Relaxed crystal structures

K3OBr (Pm-3m), relaxed in r2SCAN:
{"group": "Pm-3m", "cell": {"a": 5.19}, "sites": [["K", "3c", 0, 0.5, 0.5], ["O", "1b", 0.5, 0.5, 0.5], ["Br", "1a", 0, 0, 0]]}
